Relaxed point defects in ZrSnO4 (Cmmm)

Each is one defect in a periodic cell, named by the atoms that it adds and removes. Nearby atoms may have rearranged, and its site needn't be the most stable one. Unless it was free, the lattice is the bulk crystal's, which may come from another functional.

One interstitial Li atom (LiO96Sn24Zr24, charge +1), loosely relaxed in r2SCAN:
145
Lattice="-13.5979 0 0 -6.7989 -6.8659 9.654 -6.7989 6.8659 9.654" pbc="T T T"
Zr -13.571 0.003 0.012
O -12.255 0.005 1.621
Sn -10.189 0 1.605
O -8.121 -0.007 1.59
O -5.456 -0.007 1.607
Sn -3.392 0 1.62
O -1.331 0.007 1.605
O -13.604 -2.098 3.206
O -6.799 -2.11 3.221
O -10.191 -1.334 3.206
O -3.399 -1.321 3.22
Zr -13.598 0.013 3.222
Zr -6.796 -0.005 3.22
O -10.198 1.318 3.225
O -3.391 1.328 3.223
O -13.578 2.122 3.228
O -6.78 2.1 3.219
O -15.66 -3.424 4.823
Sn -13.598 -3.399 4.814
O -11.538 -3.429 4.833
O -8.862 -3.432 4.828
Sn -6.798 -3.434 4.831
O -4.733 -3.432 4.828
Sn -16.998 0.002 4.83
O -14.933 0 4.828
O -12.258 -0.003 4.833
Sn -10.198 -0.032 4.814
O -8.136 -0.008 4.823
O -5.464 0.001 4.828
O -4.716 3.435 4.832
O -11.503 3.449 4.887
Zr -16.998 -3.426 6.436
Zr -10.191 -3.424 6.436
O -13.596 -2.102 6.441
O -6.801 -2.111 6.44
O -16.995 -1.321 6.44
O -10.2 -1.329 6.441
Zr -13.605 -0.007 6.436
Zr -6.798 -0.005 6.436
O -16.994 1.326 6.438
O -10.175 1.293 6.434
O -13.611 2.109 6.432
O -6.82 2.114 6.434
Zr -10.039 3.331 6.411
Zr -16.984 3.433 6.435
O -18.327 -3.436 8.046
O -15.656 -3.43 8.048
O -11.535 -3.432 8.044
O -19.066 0.004 8.046
O -12.261 0.001 8.045
O -8.14 -0.001 8.048
O -18.328 3.436 8.035
O -11.54 3.496 7.972
Sn -13.596 -3.415 8.055
O -8.864 -3.438 8.053
Sn -6.795 -3.433 8.05
Sn -17 0.002 8.05
O -14.931 0.007 8.053
Sn -10.2 -0.016 8.056
O -15.677 3.417 8.06
Sn -13.647 3.357 8.066
O -8.845 3.418 8.079
Sn -6.779 3.432 8.053
O -13.577 -4.767 9.645
O -10.219 1.336 9.646
O -13.584 4.739 9.636
O -10.212 5.562 9.635
O -17.006 -5.54 9.658
O -10.211 -5.523 9.676
O -20.389 -4.755 9.66
Zr -16.99 -3.431 9.655
Zr -10.203 -3.412 9.663
O -13.595 -2.116 9.667
O -6.8 -2.107 9.657
O -16.996 -1.325 9.656
O -10.201 -1.315 9.667
Zr -13.593 -0.019 9.663
Zr -6.805 -0.001 9.655
O -17.004 1.323 9.66
O -20.387 2.108 9.658
O -13.584 2.092 9.677
Zr -17.024 3.431 9.667
Zr -10.223 3.446 9.655
O -20.383 4.76 9.655
O -17.01 5.54 9.655
Zr -13.573 6.855 9.656
O -8.875 3.442 11.243
Sn -20.395 -3.427 11.264
O -18.334 -3.431 11.261
O -15.66 -3.44 11.276
Sn -13.595 -3.446 11.271
O -11.53 -3.431 11.271
O -8.856 -3.425 11.264
O -19.06 -0.001 11.261
Sn -16.999 -0.005 11.264
O -14.94 -0.007 11.264
O -12.266 -0.001 11.271
Sn -10.2 0.015 11.272
O -8.135 0.008 11.275
Sn -20.405 3.434 11.26
O -18.34 3.428 11.276
O -15.665 3.427 11.26
Sn -13.605 3.434 11.275
O -11.541 3.442 11.26
Zr -17.025 -3.436 12.861
Zr -10.182 -3.428 12.871
O -20.372 -2.104 12.881
O -13.585 -2.111 12.871
O -17.021 -1.328 12.881
O -10.211 -1.321 12.871
Zr -20.368 0.004 12.861
Zr -13.614 -0.004 12.871
O -17.016 1.313 12.883
O -10.217 1.334 12.873
O -20.396 2.116 12.879
O -13.605 2.106 12.877
Zr -16.996 3.421 12.877
Zr -10.201 3.439 12.873
O -15.628 -3.44 14.437
O -21.766 0.008 14.436
O -22.441 -3.416 14.486
Sn -20.375 -3.421 14.491
Sn -13.562 -3.433 14.473
O -19.092 -0.015 14.541
Sn -17.019 -0.011 14.491
O -14.953 -0.017 14.486
O -12.28 -0.001 14.486
Sn -10.233 0.001 14.473
O -20.386 -2.088 16.126
O -13.612 -2.114 16.091
O -23.781 -1.317 16.091
O -17.01 -1.343 16.127
Zr -13.609 0.001 16.088
Zr -20.556 0.102 16.065
O -23.775 1.321 16.088
O -16.984 1.326 16.085
O -20.42 2.141 16.088
O -13.601 2.108 16.092
Li -18.693 -1.713 16.808
O -19.055 -0.062 17.626
O -25.864 -0.002 17.689
Sn -23.816 0.002 17.708
O -21.75 0.016 17.733
O -14.918 0.016 17.713
Sn -16.947 0.079 17.719

One interstitial Zn atom (O48Sn12ZnZr12), loosely relaxed in r2SCAN:
73
Lattice="6.7989 -6.8659 0 6.7989 6.8659 0 6.7989 0 9.654" pbc="T T T"
O 6.803 -4.774 0.02
O 3.373 -1.31 0
Zr 6.751 -0.059 0.021
Zr 0.085 -0.001 0.021
O 3.407 1.296 0.023
O 6.767 2.069 0.024
Zr 10.075 -3.514 0.063
Zr 3.387 -3.362 0.051
O 10.23 -1.455 0.119
O 10.145 1.492 0.371
O 4.734 -3.359 1.621
Sn 6.766 -3.447 1.628
O 8.114 -0.079 1.601
Sn 10.212 -0.074 1.629
O 1.367 -0.02 1.643
Sn 3.407 -0.026 1.629
O 5.44 -0.04 1.627
O 12.301 -0.046 1.586
O 4.7 3.369 1.606
Sn 6.758 3.426 1.599
O 8.814 3.534 1.631
O 8.814 -3.491 1.656
O 10.204 -5.575 3.209
Zr 10.189 -3.486 3.236
O 6.759 -2.126 3.226
O 13.556 -2.126 3.204
O 10.208 -1.369 3.22
Zr 6.794 -0.02 3.209
Zr 13.594 -0.02 3.223
O 10.204 1.29 3.226
O 6.766 2.09 3.204
O 13.566 2.09 3.226
Zr 10.191 3.38 3.195
O 10.208 5.498 3.21
O 11.531 -3.358 4.81
Sn 13.564 -3.447 4.802
O 8.814 -3.332 4.801
O 14.913 -0.08 4.83
O 5.502 -0.047 4.847
O 8.165 -0.018 4.789
Sn 10.206 -0.029 4.802
O 12.24 -0.038 4.808
O 8.812 3.373 4.773
O 11.499 3.367 4.824
Sn 13.556 3.425 4.831
Sn 10.212 6.793 4.803
O 10.144 -5.376 6.065
O 10.227 5.405 6.304
Zr 10.187 -3.363 6.38
O 13.581 -2.156 6.441
O 10.169 -1.311 6.431
Zr 13.553 -0.06 6.412
Zr 6.885 -0.001 6.412
O 10.206 1.293 6.411
O 6.803 2.092 6.411
O 13.567 2.07 6.409
Zr 10.071 3.349 6.366
O 6.785 -2.146 6.492
O 12.461 -6.834 8.043
O 11.497 -3.5 8.043
Sn 13.558 -3.48 8.043
O 15.627 -3.495 8.043
O 8.21 0.011 8.043
Sn 10.213 0.013 8.044
O 12.212 -0.042 8.042
O 14.753 0.045 8.045
Sn 16.719 0.696 8.046
O 15.68 3.197 8.043
Sn 13.616 3.315 8.044
O 11.513 3.462 8.041
Zn 11.279 5.415 8.034
O 13.58 -2.155 9.644
O 13.585 4.721 9.594

One interstitial Zn atom (O96Sn24ZnZr24, charge +2), relaxed in r2SCAN:
145
Lattice="-13.5979 0 0 -6.7989 -6.8659 9.654 -6.7989 6.8659 9.654" pbc="T T T"
Zr -13.565 -0.001 0.013
O -12.251 0.002 1.619
Sn -10.185 0.019 1.602
O -8.115 0.002 1.58
O -5.452 -0.02 1.618
Sn -3.388 -0.003 1.626
O -1.33 0.008 1.602
O -13.61 -2.11 3.194
O -6.805 -2.11 3.227
O -10.187 -1.323 3.193
O -3.393 -1.323 3.227
Zr -13.591 -0.012 3.214
Zr -6.8 -0.004 3.224
O -10.223 1.337 3.236
O -3.406 1.324 3.221
O -13.547 2.1 3.204
O -6.773 2.1 3.22
O -15.652 -3.426 4.821
Sn -13.595 -3.391 4.804
O -11.539 -3.422 4.835
O -4.729 -3.44 4.837
O -14.929 0.01 4.821
O -12.257 -0.011 4.835
Sn -10.201 -0.042 4.804
O -8.144 -0.006 4.821
O -5.47 0.007 4.837
Sn -3.402 0.007 4.832
O -15.665 3.407 4.804
Sn -13.63 3.374 4.8
O -4.724 3.437 4.853
Zr -16.989 -3.42 6.437
Zr -10.185 -3.419 6.437
O -13.599 -2.104 6.438
O -6.81 -2.113 6.438
O -16.986 -1.32 6.438
O -10.197 -1.329 6.438
Zr -13.611 -0.015 6.437
Zr -6.807 -0.013 6.438
O -16.987 1.326 6.438
O -10.176 1.272 6.436
O -13.603 2.107 6.437
O -6.89 2.119 6.436
Zr -9.903 3.246 6.43
Zr -16.966 3.428 6.436
O -11.528 3.551 7.907
O -18.325 -3.441 8.037
O -11.539 -3.424 8.04
Sn -6.796 -3.44 8.043
O -19.069 0.008 8.038
Sn -17.001 0.007 8.044
O -12.257 -0.009 8.04
O -18.325 3.437 8.019
O -15.651 -3.428 8.052
Sn -13.594 -3.395 8.069
O -8.867 -3.445 8.054
O -14.929 0.012 8.054
Sn -10.201 -0.038 8.069
O -8.145 -0.005 8.053
O -15.672 3.402 8.073
Sn -13.645 3.359 8.08
O -8.835 3.415 8.124
Sn -6.763 3.436 8.056
O -13.571 -4.773 9.638
Zr -16.993 -3.429 9.649
O -6.806 -2.11 9.647
O -16.99 -1.323 9.647
Zr -6.803 -0.004 9.65
O -10.224 1.34 9.638
O -13.576 4.737 9.64
O -10.22 5.562 9.64
O -17.019 -5.535 9.653
O -10.245 -5.528 9.676
O -20.387 -4.757 9.655
Zr -10.206 -3.414 9.661
O -13.608 -2.114 9.68
O -10.188 -1.319 9.68
Zr -13.59 -0.018 9.661
O -17.007 1.324 9.655
O -20.375 2.101 9.654
O -13.551 2.094 9.677
Zr -17.031 3.434 9.667
Zr -10.256 3.454 9.669
O -20.378 4.755 9.657
O -17.016 5.544 9.656
Zr -13.541 6.844 9.67
Sn -20.407 -3.431 11.249
Sn -16.987 -0.003 11.249
O -8.883 3.431 11.234
Sn -13.61 -3.454 11.272
O -18.343 -3.416 11.252
O -15.68 -3.437 11.295
O -11.543 -3.434 11.258
O -8.866 -3.438 11.272
O -19.051 -0.018 11.253
O -14.93 0.005 11.271
O -12.253 0.001 11.258
Sn -10.186 0.021 11.273
O -8.116 0.004 11.295
Sn -20.41 3.414 11.257
O -18.345 3.431 11.273
O -15.667 3.425 11.256
Sn -13.609 3.436 11.28
O -11.545 3.453 11.273
Zr -17.061 -3.414 12.858
Zr -10.223 -3.431 12.863
O -20.369 -2.125 12.885
O -13.578 -2.112 12.871
O -17.025 -1.309 12.884
O -10.218 -1.321 12.871
Zr -20.334 -0.019 12.859
Zr -13.573 -0.002 12.863
O -17.048 1.332 12.858
O -10.224 1.334 12.874
O -20.372 2.096 12.89
O -13.59 2.109 12.875
Zr -17.004 3.445 12.868
Zr -10.198 3.438 12.88
O -15.629 -3.452 14.398
O -21.765 0.019 14.398
Sn -13.558 -3.43 14.471
O -14.931 0.025 14.458
O -12.273 -0.004 14.507
Sn -10.238 -0.003 14.471
Sn -16.965 0.057 14.454
O -15.666 3.422 14.475
Sn -13.595 3.426 14.486
O -18.318 -3.317 14.626
O -19.077 -0.118 14.627
O -20.555 -2.112 16.094
O -13.648 -2.115 16.091
O -23.745 -1.319 16.09
O -16.839 -1.322 16.093
Zr -13.629 0.005 16.09
Zr -20.693 0.187 16.084
O -23.704 1.314 16.09
O -16.992 1.325 16.091
O -13.607 2.107 16.091
O -20.418 2.161 16.09
Zn -18.698 -1.717 16.163
O -19.067 -0.119 17.561
O -25.868 -0.005 17.674
Sn -23.832 -0.003 17.71
O -14.923 0.031 17.726
Sn -16.95 0.074 17.734
O -21.761 0.018 17.778

One interstitial Ag atom (AgO48Sn12Zr12, charge +3), loosely relaxed in r2SCAN:
73
Lattice="6.7989 -6.8659 0 6.7989 6.8659 0 6.7989 0 9.654" pbc="T T T"
Zr 3.373 -3.39 0.024
Zr 10.143 -3.391 0.017
O 3.378 -1.313 0.021
Zr 6.834 -0.027 0.013
O 10.155 1.372 0.041
O 6.81 4.767 0.023
Zr 6.811 6.845 0.024
O 6.806 -4.786 0.051
O 4.709 -3.408 1.643
Sn 6.774 -3.442 1.624
O 8.837 -3.401 1.605
O 1.346 -0.009 1.61
Sn 3.41 0.032 1.591
O 5.475 -0.002 1.574
O 8.141 -0.011 1.601
Sn 10.205 0.036 1.625
O 12.266 0.005 1.632
Sn 6.777 3.421 1.591
O 4.715 3.451 1.584
O 8.841 3.467 1.616
O 10.173 -5.49 3.166
Zr 10.168 -3.39 3.192
O 6.803 -2.097 3.196
O 13.622 -2.138 3.247
O 10.171 -1.31 3.192
Zr 6.807 -0.02 3.192
Zr 13.64 -0.02 3.198
O 10.126 1.363 3.247
O 6.824 2.084 3.174
O 13.637 2.102 3.239
Zr 10.147 3.484 3.202
O 10.159 5.599 3.252
O 12.206 0.006 4.735
Sn 10.24 -6.721 4.769
O 11.506 -3.457 4.806
Sn 6.834 -3.378 4.788
O 8.863 -3.418 4.844
O 8.115 0.007 4.841
Sn 10.141 -0.035 4.787
O 5.467 0.054 4.805
Sn 6.725 3.323 4.768
O 11.562 3.443 4.753
O 14.903 0.021 4.95
O 8.857 3.508 4.993
O 10.205 -5.527 6.439
Zr 10.201 -3.399 6.438
O 6.757 -2.097 6.434
O 13.395 -2.103 6.432
Ag 15.289 -1.704 6.433
O 10.222 -1.313 6.435
Zr 6.778 -0.011 6.433
Zr 13.246 0.243 6.42
O 10.355 1.243 6.432
O 6.774 2.119 6.431
O 13.435 2.211 6.438
O 10.383 5.56 6.436
Zr 10.528 3.214 6.453
O 15.672 -3.431 7.921
O 14.92 -0.053 7.878
O 8.117 0.011 8.025
O 15.665 3.452 8.03
Sn 13.54 -3.555 8.103
O 11.514 -3.461 8.065
Sn 10.146 -0.033 8.083
O 12.216 0.011 8.12
O 19.071 0.048 8.064
Sn 17.054 0.133 8.1
O 11.574 3.448 8.132
Sn 13.637 3.491 8.083
O 13.621 -2.142 9.62
O 16.958 -1.272 9.622
O 10.143 1.354 9.631
O 13.655 2.093 9.624

One interstitial Ag atom (AgO48Sn12Zr12, charge -1), loosely relaxed in r2SCAN:
73
Lattice="6.7989 -6.8659 0 6.7989 6.8659 0 6.7989 0 9.654" pbc="T T T"
Zr 3.382 -3.37 0.041
O 3.383 -1.309 0.009
Zr 6.739 0.024 0.008
O 3.434 1.315 0.026
O 6.72 2.133 0.05
Zr 3.439 3.431 0.036
Zr 6.834 6.827 0.034
O 6.755 -4.791 0.054
O 10.264 -1.417 0.211
O 10.288 1.469 0.314
O 8.849 -3.47 1.608
Sn 6.795 -3.421 1.608
O 4.741 -3.331 1.644
O 1.372 -0.001 1.619
Sn 3.416 0.006 1.608
O 5.455 0.006 1.648
O 8.123 -0.016 1.569
Sn 6.78 3.446 1.633
O 8.828 3.475 1.611
Sn 10.215 -0.037 1.665
O 12.311 -0.04 1.652
O 4.738 3.382 1.661
O 10.177 -5.546 3.201
Zr 10.172 -3.452 3.225
O 6.826 -2.098 3.207
O 13.635 -2.103 3.234
Zr 6.842 0.017 3.211
Zr 13.652 0.008 3.228
O 10.161 1.313 3.237
O 6.82 2.119 3.231
O 13.639 2.111 3.208
Zr 10.156 3.419 3.21
O 10.17 5.527 3.175
O 10.169 -1.348 3.251
O 11.56 3.319 4.728
Sn 6.798 -3.414 4.8
O 8.839 -3.387 4.827
Sn 13.602 -3.421 4.838
O 11.549 -3.328 4.791
Sn 3.419 -0.026 4.772
O 5.515 -0.007 4.781
O 8.16 -0.004 4.83
Sn 10.2 -0.016 4.822
O 12.243 0.002 4.771
O 14.915 -0.028 4.898
O 8.86 3.386 4.858
O 10.287 -5.401 6.135
O 10.415 5.375 6.114
Zr 10.198 -3.386 6.402
O 6.799 -2.129 6.444
O 10.192 -1.317 6.433
Zr 6.81 -0.04 6.411
Zr 13.477 0.063 6.435
O 10.266 1.286 6.41
O 6.75 2.081 6.398
O 13.491 2.145 6.392
Zr 10.323 3.365 6.384
O 13.557 -2.131 6.495
Ag 15.65 -1.516 7.744
O 8.165 0.002 8.04
O 14.66 0.421 8.047
O 8.846 3.164 8.043
O 15.661 3.378 8.045
O 12.421 -6.798 8.059
O 11.496 -3.557 8.057
Sn 13.542 -3.571 8.057
O 12.172 -0.067 8.061
Sn 10.169 0.02 8.053
Sn 17.192 0.494 8.088
O 11.546 3.422 8.062
Sn 13.608 3.398 8.054
O 13.6 -2.139 9.605
O 13.606 4.74 9.65

One interstitial Ag atom (AgO96Sn24Zr24, charge +1), relaxed in r2SCAN:
145
Lattice="-13.5979 0 0 -6.7989 -6.8659 9.654 -6.7989 6.8659 9.654" pbc="T T T"
Zr -13.542 0.005 0.018
O -12.243 0.006 1.63
Sn -10.184 0.001 1.609
O -8.123 -0.003 1.611
O -5.452 -0.013 1.598
Sn -3.385 -0.015 1.618
O -1.32 -0.013 1.603
O -13.601 -2.099 3.205
O -6.791 -2.107 3.223
O -10.192 -1.335 3.205
O -3.404 -1.327 3.223
Zr -13.597 0.008 3.221
Zr -6.778 -0.001 3.228
O -10.207 1.32 3.225
O -3.4 1.315 3.216
O -13.58 2.115 3.214
O -6.776 2.102 3.219
O -15.666 -3.414 4.817
Sn -13.604 -3.398 4.809
O -11.541 -3.428 4.833
O -8.865 -3.423 4.826
Sn -6.801 -3.435 4.832
O -4.737 -3.436 4.838
Sn -16.992 0.001 4.832
O -14.928 -0.011 4.826
O -12.252 -0.006 4.833
Sn -10.188 -0.036 4.808
O -8.126 -0.02 4.817
O -5.458 0.002 4.838
O -15.677 3.396 4.801
Sn -13.612 3.425 4.817
O -8.84 3.384 4.771
Sn -6.778 3.429 4.822
O -4.734 3.429 4.837
O -11.525 3.455 4.905
Zr -16.993 -3.428 6.44
Zr -10.198 -3.407 6.436
O -13.59 -2.111 6.446
O -6.803 -2.111 6.441
O -16.99 -1.323 6.44
O -10.202 -1.323 6.446
Zr -13.595 -0.027 6.436
Zr -6.799 -0.006 6.441
O -16.995 1.323 6.437
O -10.131 1.278 6.416
O -13.635 2.086 6.414
O -6.835 2.112 6.438
Zr -10.035 3.311 6.404
Zr -16.99 3.432 6.424
Ag -11.895 5.151 7.332
O -18.329 -3.438 8.045
O -15.656 -3.427 8.048
O -11.54 -3.445 8.049
O -8.867 -3.443 8.049
Sn -6.797 -3.438 8.047
O -19.062 0.004 8.045
Sn -16.996 0.003 8.047
O -14.926 0.009 8.048
O -12.253 0.012 8.049
O -8.137 -0.007 8.048
O -18.339 3.438 8.028
Sn -6.785 3.439 8.049
Sn -13.597 -3.432 8.06
Sn -10.196 -0.002 8.059
O -11.534 3.128 8.06
Sn -13.707 3.27 8.078
O -15.715 3.37 8.075
O -8.85 3.434 8.074
O -6.805 -2.106 9.649
O -16.988 -1.329 9.649
O -13.576 4.724 9.606
O -10.217 5.574 9.606
Zr -13.595 -6.847 9.672
O -16.995 -5.545 9.656
O -10.144 -5.5 9.717
O -20.384 -4.753 9.663
O -13.642 -4.751 9.674
Zr -16.99 -3.435 9.651
Zr -10.199 -3.398 9.665
O -13.6 -2.12 9.663
O -10.193 -1.313 9.663
Zr -13.594 -0.036 9.664
Zr -6.803 0.001 9.651
O -17.007 1.318 9.663
O -10.152 1.317 9.674
O -20.396 2.111 9.655
O -13.649 2.067 9.716
Zr -17.05 3.426 9.672
Zr -10.198 3.413 9.672
O -20.383 4.76 9.657
O -17.008 5.538 9.657
Sn -20.406 -3.422 11.258
O -18.343 -3.43 11.252
O -15.679 -3.427 11.288
Sn -13.614 -3.433 11.28
O -11.547 -3.43 11.254
O -8.865 -3.407 11.275
O -19.048 -0.004 11.252
Sn -16.985 -0.012 11.257
O -14.928 -0.027 11.275
O -12.246 -0.003 11.254
Sn -10.179 -0.001 11.28
O -8.114 -0.007 11.288
Sn -20.408 3.43 11.264
O -18.349 3.426 11.284
O -15.674 3.445 11.257
Sn -13.609 3.447 11.272
O -11.542 3.446 11.253
O -8.871 3.435 11.266
Zr -17.05 -3.435 12.863
Zr -10.214 -3.442 12.866
O -20.371 -2.107 12.877
O -13.587 -2.107 12.881
O -17.019 -1.327 12.876
O -10.206 -1.326 12.881
Zr -20.341 0.001 12.863
Zr -13.579 0.008 12.866
O -17.012 1.317 12.868
O -10.217 1.33 12.873
O -20.385 2.112 12.879
O -13.594 2.117 12.87
Zr -16.995 3.424 12.875
Zr -10.216 3.433 12.882
O -21.752 0.046 14.426
Sn -16.98 0.007 14.471
O -14.914 0.036 14.455
O -12.26 0.004 14.491
Sn -10.216 0.003 14.477
O -19.067 -0.023 14.559
O -20.643 -2.13 16.065
O -13.615 -2.11 16.085
O -23.776 -1.324 16.085
O -16.745 -1.305 16.062
Zr -13.602 0 16.078
Zr -20.556 0.122 16.059
O -23.757 1.32 16.092
O -16.957 1.345 16.069
O -13.597 2.109 16.091
O -20.461 2.154 16.07
O -25.851 -0.006 17.683
Sn -23.807 -0.007 17.703
O -21.742 -0.002 17.729
O -14.877 0.062 17.729
Sn -16.884 0.164 17.734
O -19.058 0.306 17.714

One interstitial Ag atom (AgO96Sn24Zr24, charge +2, atomic moments summing to 0.9 μB), loosely relaxed in r2SCAN:
145
Lattice="-13.5979 0 0 -6.7989 -6.8659 9.654 -6.7989 6.8659 9.654" pbc="T T T"
Zr -13.558 0.005 0.013
Zr -6.747 -0.01 0.02
O -12.248 0.004 1.621
Sn -10.185 0.017 1.597
O -8.118 -0.003 1.586
O -5.452 -0.019 1.618
Sn -3.389 -0.014 1.623
O -1.331 -0.013 1.595
O -13.602 -2.109 3.191
O -6.801 -2.108 3.228
O -10.193 -1.323 3.191
O -3.397 -1.326 3.228
Zr -13.594 -0.018 3.209
Zr -6.798 -0.001 3.226
O -10.207 1.33 3.226
O -3.407 1.317 3.215
O -13.577 2.089 3.18
O -6.779 2.102 3.222
O -15.651 -3.416 4.819
Sn -13.594 -3.389 4.798
O -11.539 -3.432 4.83
O -14.927 0.008 4.82
O -12.256 -0.002 4.831
Sn -10.2 -0.043 4.798
O -8.143 -0.018 4.818
O -5.469 0.01 4.839
Sn -3.401 0.006 4.831
Sn -13.655 3.337 4.783
O -15.681 3.385 4.793
O -11.526 3.415 4.923
O -4.731 3.43 4.856
Zr -16.986 -3.419 6.436
Zr -10.189 -3.413 6.436
O -13.588 -2.103 6.436
O -6.809 -2.114 6.436
O -16.987 -1.32 6.436
O -10.208 -1.331 6.436
Zr -13.607 -0.021 6.436
Zr -6.81 -0.015 6.436
O -10.153 1.25 6.436
O -16.986 1.324 6.436
O -13.618 2.101 6.436
O -6.899 2.117 6.436
Zr -9.906 3.215 6.438
Zr -16.968 3.425 6.437
O -18.326 -3.444 8.033
O -11.54 -3.432 8.041
Sn -6.797 -3.44 8.041
O -19.068 0.01 8.033
Sn -17 0.007 8.041
O -12.257 -0.001 8.042
O -18.328 3.431 8.017
O -11.524 3.402 7.956
O -15.653 -3.417 8.054
Sn -13.595 -3.39 8.074
O -8.868 -3.441 8.052
O -14.928 0.007 8.052
Sn -10.201 -0.044 8.074
O -8.144 -0.018 8.052
Sn -13.653 3.336 8.09
O -15.68 3.385 8.079
O -8.834 3.411 8.121
Sn -6.765 3.438 8.054
O -17.017 -5.536 9.65
O -13.588 -4.764 9.645
Zr -16.998 -3.433 9.646
O -6.801 -2.108 9.644
O -16.995 -1.326 9.644
Zr -6.8 0 9.645
O -10.206 1.328 9.647
O -20.377 2.102 9.65
O -13.558 4.739 9.624
O -10.236 5.557 9.623
O -10.219 -5.523 9.692
O -20.388 -4.752 9.657
Zr -10.201 -3.416 9.663
O -13.603 -2.111 9.681
O -10.194 -1.324 9.68
Zr -13.595 -0.019 9.663
O -17.005 1.318 9.656
O -13.58 2.088 9.694
Zr -17.036 3.428 9.667
Zr -10.251 3.44 9.675
O -20.374 4.758 9.653
O -17.019 5.541 9.652
Sn -20.407 -3.421 11.249
Sn -16.987 -0.012 11.248
O -15.666 3.447 11.25
O -8.879 3.435 11.243
Sn -13.611 -3.451 11.275
O -18.344 -3.415 11.254
O -15.678 -3.431 11.285
O -11.548 -3.438 11.251
O -8.868 -3.421 11.277
O -19.05 -0.018 11.252
O -14.929 -0.014 11.277
O -12.249 0.003 11.252
Sn -10.185 0.015 11.275
O -8.118 -0.003 11.283
Sn -20.41 3.417 11.251
O -18.346 3.429 11.274
Sn -13.608 3.444 11.278
O -11.545 3.45 11.274
O -17.016 1.345 12.832
Zr -17.048 -3.424 12.852
Zr -10.239 -3.44 12.859
O -20.359 -2.126 12.902
O -13.576 -2.11 12.874
O -17.036 -1.307 12.903
O -10.222 -1.326 12.873
Zr -20.344 -0.008 12.851
Zr -13.559 0.004 12.859
O -10.218 1.329 12.877
O -20.389 2.104 12.879
O -13.59 2.113 12.87
Zr -10.198 3.431 12.881
Zr -17 3.451 12.863
O -15.634 -3.456 14.406
O -21.761 0.02 14.405
O -14.916 0.046 14.448
Sn -16.943 0.097 14.436
Sn -13.565 -3.428 14.473
O -12.267 0.001 14.509
Sn -10.233 -0.007 14.472
O -15.667 3.425 14.474
Sn -13.595 3.425 14.485
O -11.527 3.422 14.493
O -19.072 0.03 14.57
O -20.676 -2.132 16.09
O -13.639 -2.111 16.091
Ag -18.697 -1.717 16.09
O -23.755 -1.324 16.09
O -16.718 -1.303 16.09
Zr -13.627 0.006 16.09
Zr -20.69 0.217 16.088
O -23.695 1.314 16.09
O -16.977 1.332 16.091
O -13.609 2.108 16.09
O -20.442 2.183 16.09
O -19.069 0.017 17.603
O -25.864 0.002 17.67
Sn -23.829 -0.006 17.707
O -14.914 0.046 17.733
Sn -16.94 0.094 17.743
O -21.76 0.022 17.774

One interstitial B atom (BO48Sn12Zr12, charge +1), loosely relaxed in r2SCAN:
73
Lattice="6.7989 -6.8659 0 6.7989 6.8659 0 6.7989 0 9.654" pbc="T T T"
O 6.82 -4.745 0.009
Zr 10.187 -3.415 0.017
Zr 10.185 3.406 0.014
O 6.813 4.753 0.009
Zr 0.124 0.005 0.065
O 10.31 -1.402 0.33
O 10.296 1.388 0.306
Sn 3.522 0 1.524
O 5.594 0.002 1.521
O 8.849 -3.468 1.627
O 4.745 -3.376 1.627
Sn 6.796 -3.423 1.61
O 1.454 0.001 1.645
O 8.22 0.003 1.601
O 4.746 3.368 1.633
Sn 6.795 3.429 1.611
O 8.848 3.466 1.625
O 12.401 0.008 1.681
Sn 10.328 0.003 1.771
O 10.235 -5.548 3.123
O 10.24 5.549 3.119
Zr 10.181 -3.425 3.206
O 6.803 -2.091 3.21
O 13.614 -2.109 3.245
Zr 6.905 0.003 3.158
Zr 13.741 0.004 3.243
O 6.802 2.096 3.21
O 13.612 2.118 3.246
Zr 10.182 3.428 3.205
O 10.189 -1.35 3.295
O 10.191 1.354 3.295
Sn 3.652 0.001 4.615
O 12.168 0.002 4.598
Sn 13.559 -3.45 4.828
O 8.83 -3.37 4.822
O 5.588 0.001 4.837
O 8.172 0.004 4.833
Sn 10.152 0.001 4.846
O 8.829 3.368 4.817
Sn 13.558 3.456 4.83
O 11.49 -3.599 4.851
O 11.488 3.603 4.852
O 14.748 0.014 5.113
O 16.522 -1.189 6.137
O 16.543 1.186 6.16
B 15.575 0.004 6.34
Zr 10.129 -3.476 6.422
O 6.844 -2.098 6.441
O 13.391 -2.11 6.419
Zr 12.995 0.003 6.408
O 6.848 2.106 6.441
O 13.387 2.118 6.422
Zr 10.125 3.477 6.421
O 10.377 -1.325 6.453
Zr 6.891 0.004 6.471
O 10.375 1.326 6.454
O 14.769 0.007 7.542
O 11.487 -3.587 8.017
Sn 13.557 -3.435 8.035
O 15.639 -3.378 8.034
O 8.23 -0.001 8.043
Sn 13.556 3.443 8.034
O 15.638 3.384 8.031
O 11.485 3.591 8.016
O 12.502 -6.851 8.095
Sn 10.201 -0.002 8.088
O 12.215 0.003 8.251
Sn 17.253 -0.025 8.353
O 13.648 -2.091 9.619
O 10.21 -1.351 9.644
Zr 13.785 0.004 9.594
O 10.21 1.349 9.644
O 13.648 2.098 9.619
